Relaxed structures from a DFT study of V on Ni's site at the antiphase boundary on (112) in NiAl (Pm-3m)

They can include metastable forms and reference structures, such as a clean host or a free molecule. Learned potentials proposed many of the starting structures, and made any amorphous part.

A guest at one site (Al84Ni83V, net moment 2.6 μB), relaxed in r2SCAN:
168
Lattice="8.1003 0 0 0 9.9208 0 -2.0251 -2.4997 24.6949" pbc="T T T"
Al 2.025 0.76 0.51
Al 6.075 0.832 0.502
V 2.025 3.316 0.507
Ni 6.075 3.319 0.514
Al 6.076 5.803 0.516
Al 2.026 5.873 0.508
Ni 2.025 8.277 0.514
Ni 6.075 8.279 0.513
Ni 0.017 1.691 1.669
Ni 4.033 1.691 1.67
Al -0.061 4.179 1.727
Al 4.112 4.18 1.726
Ni -0.01 6.649 1.694
Ni 4.061 6.65 1.694
Al -0.004 9.114 1.685
Al 4.055 9.114 1.684
Ni 6.076 0.059 2.83
Ni 2.026 4.955 2.836
Ni 2.026 -0.002 2.876
Al 2.025 2.467 2.933
Al 6.076 2.506 2.863
Ni 6.076 5.007 2.884
Al 2.025 7.455 2.86
Al 6.076 7.481 2.86
Al -0.004 0.844 4.032
Al 4.055 0.844 4.032
Ni -0.009 3.325 4.049
Ni 4.059 3.325 4.048
Al 0.003 5.814 4.037
Al 4.048 5.814 4.037
Ni 0.004 8.285 4.024
Ni 4.046 8.286 4.024
Ni 2.026 1.665 5.225
Ni 6.076 1.686 5.202
Al 2.026 4.152 5.204
Al 6.076 4.167 5.206
Ni 2.026 6.613 5.186
Ni 6.076 6.651 5.197
Al 2.025 9.108 5.202
Al 6.075 9.128 5.186
Ni 0.003 0.027 6.372
Ni 4.047 0.027 6.372
Al -0.001 2.5 6.383
Al 4.052 2.5 6.383
Ni 0.005 4.99 6.373
Ni 4.046 4.991 6.373
Al 0.003 7.464 6.371
Al 4.048 7.464 6.371
Al 2.025 0.852 7.548
Al 6.075 0.859 7.534
Ni 2.025 3.336 7.527
Ni 6.076 3.345 7.519
Al 2.025 5.816 7.537
Al 6.075 5.823 7.532
Ni 2.025 8.297 7.527
Ni 6.076 8.304 7.511
Al 0.001 -0.832 8.712
Al 4.05 -0.832 8.712
Ni 0 1.659 8.747
Ni 4.05 1.658 8.747
Al 0 4.128 8.712
Al 4.05 4.128 8.712
Ni 0.003 6.622 8.738
Ni 4.047 6.622 8.739
Ni 2.025 0.063 9.837
Ni 6.075 0.058 9.819
Al 6.075 2.572 9.847
Ni 2.025 5.021 9.825
Ni 6.076 5.02 9.815
Al 6.075 7.531 9.842
Al 2.025 2.574 9.852
Al 2.025 7.533 9.851
Al -0.006 0.674 10.997
Al 4.055 0.675 10.999
Al -0.003 5.637 10.993
Al 4.053 5.636 10.993
Ni -0.002 3.143 11.115
Ni 4.051 3.143 11.115
Ni -0.003 8.105 11.113
Ni 4.053 8.104 11.112
Ni 2.025 -0.664 12.276
Ni 6.074 -0.651 12.27
Ni 2.025 4.3 12.27
Ni 6.074 4.311 12.264
Al 2.024 1.806 12.385
Al 6.076 1.817 12.387
Al 2.026 6.767 12.386
Al 6.074 6.777 12.385
Al 0 -0.085 13.535
Al 4.049 -0.086 13.537
Al -0.001 4.876 13.529
Al 4.05 4.875 13.532
Ni 0.001 2.428 13.564
Ni 4.048 2.425 13.56
Ni 0.001 7.388 13.559
Ni 4.049 7.389 13.561
Ni 2.024 0.826 14.642
Ni 6.075 0.828 14.64
Ni 2.026 5.784 14.64
Ni 6.074 5.788 14.639
Al 2.027 3.318 14.667
Al 6.073 3.32 14.666
Al 2.025 8.277 14.671
Al 6.075 8.279 14.671
Al -0.001 1.625 15.844
Al 4.05 1.625 15.845
Al 0 6.587 15.842
Al 4.05 6.586 15.848
Ni 0 -0.856 15.861
Ni 4.049 -0.858 15.864
Ni 0 4.101 15.851
Ni 4.049 4.103 15.859
Al 2.025 -0.021 17.005
Al 6.074 -0.021 17.004
Ni 2.025 2.454 17.002
Ni 6.074 2.455 17.002
Al 2.026 4.941 17.005
Al 6.074 4.941 17.004
Ni 2.022 7.412 17.01
Ni 6.078 7.412 17.009
Al 0 -1.677 18.183
Al 4.05 -1.681 18.185
Ni 0 0.806 18.172
Ni 4.05 0.8 18.178
Al 0 3.289 18.172
Al 4.05 3.283 18.183
Ni 0 5.767 18.17
Ni 4.049 5.761 18.186
Al 2.026 1.639 19.338
Al 6.074 1.638 19.338
Al 2.022 6.596 19.35
Al 6.077 6.595 19.349
Ni 2.02 -0.841 19.35
Ni 6.08 -0.842 19.351
Ni 2.023 4.122 19.351
Ni 6.078 4.122 19.351
Al 0 -0.011 20.51
Al 4.05 -0.025 20.506
Ni 0 2.476 20.492
Ni 4.05 2.455 20.514
Al 4.05 4.934 20.527
Al 0 4.954 20.511
Ni 0 7.449 20.532
Ni 4.05 7.411 20.519
Al 2.023 -1.68 21.68
Al 6.078 -1.68 21.681
Ni 2.035 0.806 21.664
Ni 6.065 0.806 21.665
Al 2.03 3.291 21.685
Al 6.071 3.29 21.685
Ni 2.021 5.767 21.688
Ni 6.079 5.766 21.689
Ni 4.051 -0.875 22.827
Al 0.001 1.667 22.779
Ni 0 4.135 22.839
Ni 0.001 -0.823 22.878
Al 4.05 1.627 22.853
Ni 4.051 4.074 22.882
Al 0 6.597 22.857
Al 4.05 6.572 22.855
Al 2.09 -0.046 23.988
Al 6.012 -0.047 23.988
Ni 2.008 2.441 24.045
Ni 6.093 2.441 24.044
Al 2.03 4.94 24.03
Al 6.071 4.94 24.031
Ni 2.036 7.403 24.021
Ni 6.064 7.403 24.021

A guest at one site (Al84Ni83V, net moment 2.3 μB), relaxed in r2SCAN:
168
Lattice="8.1003 0 0 0 9.9208 0 -2.0251 -2.4997 24.6949" pbc="T T T"
Al 2.025 0.833 0.505
Al 6.075 0.831 0.506
Ni 2.025 3.315 0.51
Ni 6.075 3.312 0.508
Al 2.026 5.793 0.504
Al 6.074 5.792 0.505
Ni 2.026 8.273 0.508
Ni 6.074 8.271 0.509
Ni 4.051 1.649 1.676
Ni 0 1.655 1.672
Al 0 4.133 1.672
Al 4.051 4.131 1.675
Ni 0 6.612 1.668
Ni 4.05 6.612 1.674
Al 0.001 9.094 1.67
Al 4.05 9.091 1.676
Ni 2.024 -0.006 2.842
Ni 6.077 -0.007 2.843
Al 2.027 2.474 2.84
Al 6.075 2.473 2.84
Ni 2.026 4.957 2.839
Ni 6.075 4.956 2.84
Al 2.026 7.435 2.84
Al 6.075 7.434 2.841
Al 0 0.819 4.006
Al 4.051 0.811 4.013
Ni 0 3.296 4
Ni 4.051 3.286 4.008
Al 0 5.781 4.002
Al 4.051 5.773 4.012
Ni 4.05 8.248 4.012
Ni 0 8.259 3.996
Ni 2.023 1.643 5.176
Ni 6.079 1.641 5.177
Al 2.027 4.125 5.168
Al 6.074 4.124 5.168
Ni 2.026 6.603 5.177
Ni 6.076 6.603 5.179
Al 2.025 9.083 5.174
Al 6.076 9.082 5.174
Ni 0 0.011 6.346
Al 0 2.471 6.344
Al 4.051 2.452 6.35
Ni 0 4.959 6.328
Al 0.001 7.436 6.333
Ni 4.05 -0.026 6.352
Ni 4.051 4.94 6.352
Al 4.05 7.413 6.362
Al 2.025 0.806 7.51
Al 6.076 0.805 7.51
Ni 2.033 3.296 7.481
Ni 6.069 3.295 7.482
Al 2.03 5.773 7.516
Al 6.071 5.772 7.517
Ni 2.02 8.252 7.493
Ni 6.081 8.25 7.493
Al 0.001 4.122 8.636
Al 0 -0.854 8.677
Ni 0.001 1.646 8.728
Ni 4.05 1.587 8.715
Al 4.051 4.077 8.693
Ni 0 6.622 8.672
Al 4.05 9.021 8.689
Ni 4.05 6.538 8.755
Ni 2.017 -0.013 9.807
Ni 6.082 -0.015 9.806
Al 2.073 2.484 9.796
Al 6.027 2.481 9.796
Ni 1.988 4.94 9.826
Ni 6.114 4.938 9.827
Al 2.027 7.478 9.83
Al 6.074 7.477 9.83
Al 4.05 0.596 10.974
Al -0.002 0.67 10.986
Al 4.051 5.567 10.988
Al 0.001 5.812 10.96
Ni 4.051 3.084 11.123
Ni 4.05 8.035 11.109
Ni 0 8.177 11.083
V -0.001 3.295 11.169
Ni 2.052 -0.667 12.294
Ni 6.047 -0.667 12.295
Ni 2.04 4.308 12.291
Ni 6.059 4.307 12.293
Al 2.076 1.794 12.396
Al 6.024 1.794 12.396
Al 2.061 6.785 12.41
Al 6.04 6.784 12.411
Al 0 -0.041 13.537
Ni -0.001 2.469 13.521
Al 0 4.954 13.539
Ni 0.001 7.44 13.539
Al 4.05 -0.024 13.565
Ni 4.05 2.485 13.618
Al 4.049 4.933 13.577
Ni 4.051 7.46 13.601
Ni 2.022 0.859 14.669
Ni 6.078 0.859 14.669
Al 2.014 3.356 14.686
Al 6.086 3.355 14.686
Ni 2.028 5.831 14.671
Ni 6.072 5.831 14.671
Al 2.018 8.316 14.693
Al 6.082 8.316 14.693
Ni 0 -0.799 15.869
Ni 4.05 -0.82 15.889
Al 0 1.677 15.858
Al 4.05 1.661 15.877
Ni 4.05 4.135 15.892
Ni -0.001 4.156 15.88
Al -0.001 6.637 15.853
Al 4.05 6.625 15.876
Al 2.023 0.018 17.028
Al 6.076 0.018 17.028
Ni 2.022 2.494 17.03
Ni 6.077 2.494 17.03
Al 2.022 4.979 17.027
Al 6.078 4.979 17.027
Ni 2.025 7.454 17.029
Ni 6.074 7.454 17.03
Al 0 -1.64 18.197
Al 4.049 -1.648 18.205
Ni 0 0.84 18.193
Ni 4.05 0.833 18.201
Al 0 3.321 18.202
Al 4.05 3.312 18.207
Ni 0 5.804 18.198
Ni 4.05 5.786 18.201
Ni 2.025 -0.816 19.369
Ni 6.074 -0.817 19.368
Al 2.023 1.663 19.366
Al 6.076 1.663 19.366
Ni 2.027 4.147 19.371
Ni 6.074 4.147 19.371
Al 2.026 6.623 19.366
Al 6.074 6.623 19.365
Al -0.001 0.007 20.532
Al 4.05 0.004 20.536
Ni 0 2.488 20.531
Ni 4.05 2.482 20.535
Al 0 4.967 20.534
Al 4.05 4.964 20.537
Ni 0 7.444 20.526
Ni 4.05 7.444 20.535
Al 2.024 -1.653 21.701
Al 6.076 -1.653 21.701
Ni 2.025 0.826 21.702
Ni 6.075 0.828 21.702
Al 2.024 3.307 21.702
Al 6.076 3.307 21.701
Ni 2.026 5.788 21.702
Ni 6.074 5.789 21.7
Ni 0 -0.832 22.864
Ni 4.05 -0.833 22.868
Al 0 1.649 22.867
Al 4.05 1.647 22.869
Ni 0 4.129 22.865
Ni 4.05 4.127 22.866
Al 0 6.61 22.867
Al 4.05 6.608 22.87
Al 2.024 -0.011 24.036
Al 6.077 -0.01 24.034
Ni 2.025 2.469 24.036
Ni 6.075 2.471 24.036
Al 2.025 4.95 24.035
Al 6.075 4.952 24.033
Ni 2.025 7.431 24.036
Ni 6.076 7.431 24.035

A guest at one site (Al84Ni83V, net moment 2.6 μB), relaxed in r2SCAN:
168
Lattice="8.1003 0 0 0 9.9208 0 -2.0251 -2.4997 24.6949" pbc="T T T"
Al 2.025 0.828 0.504
Al 6.076 0.827 0.506
Ni 2.025 3.307 0.503
Ni 6.075 3.308 0.507
Al 2.026 5.789 0.501
Al 6.075 5.788 0.506
Ni 2.025 8.27 0.505
Ni 6.075 8.268 0.508
Ni 0 1.651 1.67
Ni 4.05 1.65 1.669
Al 0 4.13 1.672
Al 4.051 4.13 1.671
Ni 0.002 6.608 1.671
Ni 4.049 6.608 1.671
Al -0.001 9.09 1.671
Al 4.051 9.09 1.67
Ni 2.026 -0.006 2.837
Ni 6.076 -0.011 2.844
Al 2.026 2.474 2.836
Al 6.076 2.47 2.842
Ni 6.075 4.95 2.846
Ni 2.025 4.955 2.835
Al 2.025 7.432 2.835
Al 6.076 7.429 2.839
Al 0 0.816 4.004
Al 4.051 0.817 4.004
Ni 0.002 3.292 4.004
Ni 4.049 3.292 4.003
Al 0.001 5.773 4.008
Al 4.049 5.774 4.008
Ni 0.004 8.249 3.999
Ni 4.047 8.251 3.999
Ni 2.026 1.649 5.174
Ni 6.076 1.634 5.182
Al 2.026 4.128 5.165
Al 6.076 4.113 5.18
Ni 2.025 6.622 5.183
Ni 6.076 6.596 5.18
Al 2.025 9.088 5.164
Al 6.076 9.076 5.167
Ni 0 -0.015 6.328
Ni 4.052 -0.015 6.327
Ni 0.004 4.941 6.339
Ni 4.047 4.942 6.339
Al 0.001 7.416 6.342
Al 4.05 7.417 6.341
Al -0.002 2.461 6.353
Al 4.053 2.461 6.353
Al 2.026 0.834 7.486
Al 6.075 0.804 7.507
Ni 2.026 3.314 7.486
Ni 6.076 3.256 7.524
Al 2.025 5.773 7.499
Al 6.076 5.75 7.503
Ni 6.075 8.237 7.488
Ni 2.025 8.283 7.509
Ni 0.018 1.604 8.746
Ni 4.034 1.605 8.746
Al -0.005 4.086 8.691
Al 4.057 4.087 8.69
Ni -0.015 6.557 8.697
Ni 4.066 6.558 8.696
Al -0.029 9.028 8.662
Al 4.079 9.029 8.661
Ni 6.074 -0.051 9.763
Al 6.075 2.513 9.845
Al 2.027 2.608 9.837
Ni 2.026 4.98 9.803
Ni 6.075 4.958 9.802
Al 2.025 7.379 9.786
Al 6.075 7.451 9.827
V 2.025 -0.003 9.968
Al -0.156 0.701 11.045
Al 4.204 0.704 11.045
Al -0.012 5.639 10.983
Al 4.063 5.641 10.982
Ni -0.017 3.154 11.113
Ni 4.069 3.158 11.115
Ni 0.03 8.139 11.065
Ni 4.02 8.141 11.065
Ni 2.024 -0.661 12.349
Ni 6.075 -0.599 12.294
Ni 2.024 4.319 12.275
Ni 6.077 4.371 12.277
Al 2.025 1.803 12.364
Al 2.024 6.799 12.382
Al 6.076 6.827 12.397
Al 6.075 1.909 12.458
Al 0.001 4.921 13.543
Al 4.049 4.919 13.542
Al 0 -0.034 13.578
Al 4.049 -0.035 13.577
Ni 0.015 2.473 13.588
Ni 4.035 2.472 13.589
Ni 0.005 7.441 13.558
Ni 4.045 7.438 13.557
Ni 2.026 5.826 14.644
Ni 2.024 0.871 14.674
Ni 6.074 0.866 14.68
Al 2.024 3.355 14.678
Al 6.075 3.366 14.702
Ni 6.075 5.83 14.651
Al 2.025 8.308 14.707
Al 6.075 8.316 14.689
Ni -0.003 -0.816 15.892
Ni 4.053 -0.816 15.893
Al 0 1.67 15.873
Al 4.049 1.669 15.873
Ni 0.001 4.148 15.875
Ni 4.048 4.147 15.875
Al 0 6.629 15.854
Al 4.05 6.629 15.854
Al 2.025 0.015 17.031
Al 6.075 0.015 17.033
Ni 2.025 2.492 17.027
Ni 6.075 2.488 17.037
Al 2.025 4.977 17.017
Al 6.075 4.978 17.019
Ni 2.025 7.448 17.027
Ni 6.075 7.45 17.027
Al 0.001 -1.649 18.205
Al 4.049 -1.649 18.205
Ni -0.001 0.834 18.202
Ni 4.051 0.834 18.203
Al 0 3.315 18.2
Al 4.049 3.315 18.2
Ni 0 5.792 18.187
Ni 4.049 5.792 18.187
Ni 2.025 -0.812 19.374
Ni 6.075 -0.816 19.373
Al 2.025 1.662 19.365
Al 6.075 1.662 19.368
Ni 2.024 4.144 19.364
Ni 6.075 4.147 19.366
Al 2.025 6.622 19.363
Al 6.075 6.622 19.363
Al 0 0.004 20.536
Al 4.05 0.004 20.536
Ni 0 2.485 20.53
Ni 4.05 2.484 20.531
Al 0 4.966 20.53
Al 4.049 4.966 20.53
Ni -0.001 7.444 20.534
Ni 4.05 7.443 20.534
Al 2.025 -1.655 21.701
Al 6.075 -1.655 21.701
Ni 2.025 0.827 21.702
Ni 6.075 0.827 21.702
Al 2.025 3.307 21.698
Al 6.075 3.307 21.698
Ni 2.025 5.788 21.7
Ni 6.074 5.787 21.699
Ni 0 -0.834 22.868
Ni 4.05 -0.835 22.867
Al 0 1.647 22.866
Al 4.05 1.647 22.867
Ni 0 4.126 22.862
Ni 4.05 4.127 22.863
Al 0 6.606 22.867
Al 4.05 6.606 22.868
Al 2.026 -0.012 24.033
Al 6.074 -0.013 24.033
Ni 2.026 2.467 24.031
Ni 6.075 2.467 24.033
Al 2.025 4.948 24.033
Al 6.075 4.948 24.032
Ni 2.025 7.43 24.034
Ni 6.076 7.428 24.033

A guest at one site (Al84Ni83V, net moment 2.8 μB), relaxed in r2SCAN:
168
Lattice="8.1003 0 0 0 9.9208 0 -2.0251 -2.4997 24.6949" pbc="T T T"
Al 2.026 0.831 0.502
Al 6.075 0.832 0.501
Ni 2.025 3.314 0.499
Ni 6.074 3.314 0.499
Al 2.026 5.794 0.503
Al 6.075 5.794 0.502
Ni 2.022 8.271 0.507
Ni 6.078 8.272 0.507
Ni 0.001 1.66 1.666
Ni 4.051 1.656 1.67
Al 0 4.144 1.66
Al 4.05 4.139 1.67
Ni 0 6.621 1.666
Ni 4.05 6.618 1.682
Al 0 9.099 1.671
Al 4.05 9.096 1.671
Ni 2.021 0.005 2.839
Ni 6.08 0.004 2.84
Al 2.027 2.488 2.829
Al 6.074 2.487 2.829
Ni 2.023 4.968 2.84
Ni 6.078 4.968 2.84
Al 2.022 7.444 2.843
Al 6.079 7.444 2.843
Al 0 0.836 4.002
Al 4.05 0.824 3.995
Ni 0 3.317 3.98
Ni 4.051 3.303 3.999
Al 0 5.801 4.004
Al 4.051 5.784 4.019
Ni 0 8.296 4.027
Ni 4.05 8.256 4.004
Ni 2.037 1.659 5.154
Ni 6.065 1.659 5.155
Al 2.03 4.144 5.174
Al 6.072 4.143 5.174
Ni 2.021 6.62 5.182
Ni 6.081 6.62 5.183
Al 2.024 9.095 5.169
Al 6.077 9.094 5.169
Ni 4.051 -0.014 6.313
Al 0.001 2.517 6.279
Al 4.05 2.482 6.349
Ni 0 4.994 6.334
Ni 0 0.028 6.37
Ni 4.05 4.934 6.375
Al 0.001 7.449 6.36
Al 4.05 7.428 6.353
Al 2.093 0.816 7.478
Al 6.008 0.816 7.479
Ni 2.012 3.305 7.521
Ni 6.09 3.304 7.521
Al 2.029 5.803 7.52
Al 6.072 5.802 7.52
Ni 2.036 8.27 7.498
Ni 6.065 8.269 7.498
Al 4.05 -0.832 8.696
V 0 1.652 8.711
Ni 4.05 1.678 8.74
Al 4.05 4.143 8.708
Al 0.001 4.194 8.698
Ni 0 6.613 8.748
Ni 4.05 6.624 8.733
Al 0 9.016 8.716
Ni 2.018 0.082 9.806
Ni 6.082 0.08 9.805
Ni 2.035 5.062 9.827
Ni 6.064 5.06 9.827
Al 2.032 7.541 9.849
Al 6.069 7.54 9.848
Al 2.079 2.623 9.894
Al 6.022 2.621 9.893
Al 4.051 0.697 10.996
Al -0.001 5.598 11.01
Al 4.05 5.664 11.004
Al -0.001 0.599 11.057
Ni 0 3.1 11.1
Ni 0 8.038 11.138
Ni 4.051 8.154 11.092
Ni 4.051 3.165 11.162
Ni 2.01 -0.658 12.281
Ni 6.09 -0.657 12.281
Ni 2.012 4.306 12.276
Ni 6.089 4.307 12.276
Al 2.017 1.812 12.41
Al 6.083 1.812 12.41
Al 2.009 6.774 12.393
Al 6.09 6.774 12.394
Al 4.05 -0.079 13.537
Al 4.05 4.877 13.536
Ni 4.05 7.391 13.548
Al 0 -0.065 13.582
Ni 0 2.449 13.586
Ni 4.05 2.431 13.584
Al -0.001 4.893 13.558
Ni 0 7.417 13.589
Ni 2.033 0.835 14.664
Ni 6.067 0.835 14.663
Al 2.025 3.33 14.686
Al 6.074 3.33 14.686
Ni 2.031 5.799 14.651
Ni 6.069 5.8 14.652
Al 2.03 8.287 14.683
Al 6.069 8.287 14.683
Al 4.049 6.6 15.849
Ni 0 -0.855 15.884
Ni 4.05 -0.842 15.871
Al 0 1.635 15.865
Al 4.05 1.638 15.865
Ni 0 4.111 15.88
Ni 4.05 4.115 15.873
Al 0 6.593 15.861
Al 2.025 -0.012 17.024
Al 6.075 -0.012 17.024
Ni 2.027 2.463 17.026
Ni 6.073 2.463 17.026
Al 6.074 4.95 17.018
Al 2.026 4.95 17.018
Ni 2.027 7.422 17.021
Ni 6.072 7.421 17.018
Al -0.001 -1.671 18.2
Al 4.05 -1.664 18.195
Ni 0 0.811 18.193
Ni 4.05 0.817 18.194
Al 0 3.291 18.199
Al 4.05 3.297 18.197
Ni -0.001 5.767 18.19
Ni 4.05 5.778 18.186
Ni 2.025 -0.832 19.368
Ni 6.074 -0.83 19.369
Al 2.024 1.646 19.361
Al 6.075 1.646 19.362
Ni 2.025 4.13 19.366
Ni 6.075 4.131 19.365
Al 2.025 6.606 19.36
Al 6.075 6.607 19.359
Al -0.001 -0.009 20.53
Al 4.05 -0.007 20.53
Ni 0 2.471 20.53
Ni 4.049 2.475 20.527
Al 0 4.953 20.529
Al 4.049 4.955 20.527
Ni 0 7.431 20.53
Ni 4.05 7.434 20.527
Al 2.025 -1.664 21.698
Al 6.075 -1.664 21.697
Ni 2.024 0.816 21.696
Ni 6.076 0.819 21.701
Al 2.025 3.298 21.696
Al 6.075 3.299 21.694
Ni 2.024 5.779 21.699
Ni 6.075 5.778 21.697
Ni 0 -0.839 22.861
Ni 4.051 -0.839 22.86
Al 0.002 1.641 22.863
Al 4.048 1.641 22.862
Ni 0.001 4.119 22.86
Ni 4.05 4.12 22.859
Al 0 6.601 22.866
Al 4.05 6.601 22.865
Al 2.026 -0.014 24.03
Al 6.075 -0.015 24.029
Ni 2.025 2.467 24.03
Ni 6.075 2.462 24.02
Al 2.025 4.946 24.034
Al 6.075 4.946 24.029
Ni 2.025 7.426 24.033
Ni 6.075 7.428 24.031

A guest at one site (Al84Ni83V, net moment 2.7 μB), relaxed in r2SCAN:
168
Lattice="8.1003 0 0 0 9.9208 0 -2.0251 -2.4997 24.6949" pbc="T T T"
Al 2.02 0.848 0.515
Al 6.08 0.848 0.515
Ni 2.043 3.348 0.504
Ni 6.057 3.348 0.505
Ni 2.014 8.306 0.528
Ni 6.086 8.307 0.529
Al 1.963 5.835 0.557
Al 6.138 5.835 0.557
Ni 0 1.712 1.66
Ni 4.051 1.652 1.703
Al 0 4.16 1.693
Ni 4.05 6.609 1.665
Ni 0 6.66 1.714
Al 0 9.135 1.691
Al 4.05 9.11 1.691
Al 4.05 4.122 1.766
Ni 2.029 0.023 2.86
Ni 6.071 0.024 2.86
Al 2.021 2.497 2.861
Al 6.08 2.498 2.861
Ni 2.015 4.983 2.884
Ni 6.085 4.983 2.884
Al 2.028 7.467 2.866
Al 6.073 7.467 2.866
Al 4.05 0.835 4.037
Al 0 0.855 4.021
Ni 0 3.33 4.026
Ni 4.05 3.308 4.049
Al 0 5.814 4.042
Al 4.05 5.8 4.039
Ni 0 8.294 4.022
Ni 4.05 8.257 4.01
Ni 2.028 1.677 5.202
Ni 6.073 1.677 5.202
Al 2.024 4.156 5.204
Al 6.077 4.156 5.204
Ni 2.03 6.639 5.203
Ni 6.071 6.64 5.202
Al 2.028 9.119 5.192
Al 6.073 9.12 5.192
Ni 0 0.031 6.36
Ni 4.05 0.026 6.377
Al 0 2.503 6.372
Al 4.05 2.497 6.384
Ni 0 4.993 6.37
Ni 4.05 4.987 6.377
Al 0 7.466 6.372
Al 4.051 7.463 6.374
Al 2.024 0.855 7.535
Al 6.077 0.856 7.535
Ni 2.025 3.338 7.525
Ni 6.076 3.338 7.524
Al 2.024 5.817 7.535
Al 6.076 5.818 7.535
Ni 2.028 8.301 7.517
Ni 6.073 8.302 7.517
Al 0 -0.833 8.706
Al 4.05 -0.835 8.711
Ni 0 1.659 8.739
Ni 4.05 1.659 8.745
Al 0 4.127 8.709
Al 4.051 4.125 8.713
Ni 0 6.619 8.736
Ni 4.05 6.617 8.739
Ni 2.024 0.056 9.821
Ni 6.076 0.057 9.82
Al 2.024 2.568 9.848
Al 6.077 2.569 9.849
Ni 2.025 5.015 9.82
Ni 6.075 5.018 9.82
Al 2.025 7.528 9.843
Al 6.076 7.53 9.845
Al 0 0.673 10.994
Al 4.05 0.671 10.995
Al 0 5.635 10.991
Al 4.05 5.634 10.992
Ni 0.001 3.143 11.112
Ni 4.049 3.14 11.109
Ni 0.001 8.102 11.109
Ni 4.049 8.101 11.108
Ni 2.026 -0.659 12.269
Ni 6.074 -0.66 12.268
Ni 2.026 4.302 12.268
Ni 6.074 4.299 12.264
Al 2.026 1.808 12.384
Al 6.075 1.807 12.386
Al 2.025 6.77 12.381
Al 6.076 6.768 12.383
Al -0.001 -0.088 13.532
Al 4.051 -0.087 13.534
Al -0.002 4.872 13.528
Al 4.052 4.874 13.529
Ni 0 2.424 13.557
Ni 4.05 2.426 13.557
Ni -0.001 7.385 13.557
Ni 4.051 7.385 13.556
Ni 2.025 0.825 14.638
Ni 6.075 0.822 14.641
Ni 2.025 5.783 14.631
Ni 6.075 5.783 14.637
Al 2.025 3.316 14.664
Al 6.076 3.314 14.667
Al 2.025 8.276 14.666
Al 6.075 8.274 14.671
Al -0.001 1.624 15.842
Al 4.051 1.625 15.842
Al -0.001 6.586 15.842
Al 4.051 6.587 15.842
Ni 0.002 -0.86 15.86
Ni 4.048 -0.859 15.86
Ni -0.001 4.104 15.853
Ni 4.051 4.104 15.852
Al 2.025 -0.021 17.003
Al 6.075 -0.025 17.005
Ni 6.075 2.449 17.007
Ni 2.025 2.455 17
Al 2.025 4.944 16.993
Al 6.075 4.939 17.005
Ni 2.025 7.415 16.999
Ni 6.075 7.411 17.017
Al 0.003 -1.678 18.185
Al 4.047 -1.678 18.184
Ni 0.004 0.801 18.174
Ni 4.045 0.802 18.174
Al -0.002 3.285 18.173
Al 4.051 3.286 18.173
Ni 0.002 5.765 18.175
Ni 4.048 5.765 18.174
Al 2.025 1.641 19.338
Al 6.075 1.627 19.335
Ni 2.025 4.134 19.327
Al 2.025 6.607 19.34
Ni 6.075 -0.852 19.355
Ni 2.025 -0.816 19.367
Ni 6.075 4.112 19.351
Al 6.075 6.587 19.355
Al 0.002 -0.026 20.511
Al 4.047 -0.026 20.511
Ni -0.01 2.459 20.493
Ni 4.06 2.459 20.492
Al -0.005 4.944 20.516
Al 4.054 4.944 20.516
Ni 0.004 7.418 20.517
Ni 4.046 7.419 20.517
Al 2.026 3.319 21.611
Al 2.025 -1.668 21.686
Al 6.075 -1.694 21.685
Ni 2.025 0.833 21.712
Ni 6.075 0.782 21.663
Al 6.075 3.281 21.683
Ni 6.075 5.729 21.717
Ni 2.025 5.79 21.674
Ni -0.011 -0.865 22.848
Ni 4.062 -0.865 22.848
Al -0.062 1.606 22.82
Al 4.112 1.607 22.82
Ni 0.019 4.093 22.872
Ni 4.033 4.094 22.873
Al -0.005 6.593 22.862
Al 4.055 6.593 22.862
Al 2.025 -0.085 24.035
Al 6.075 -0.015 24.029
V 2.025 2.471 24.036
Ni 6.075 2.471 24.036
Al 2.025 5.027 24.037
Al 6.075 4.957 24.043
Ni 2.025 7.431 24.036
Ni 6.075 7.431 24.036
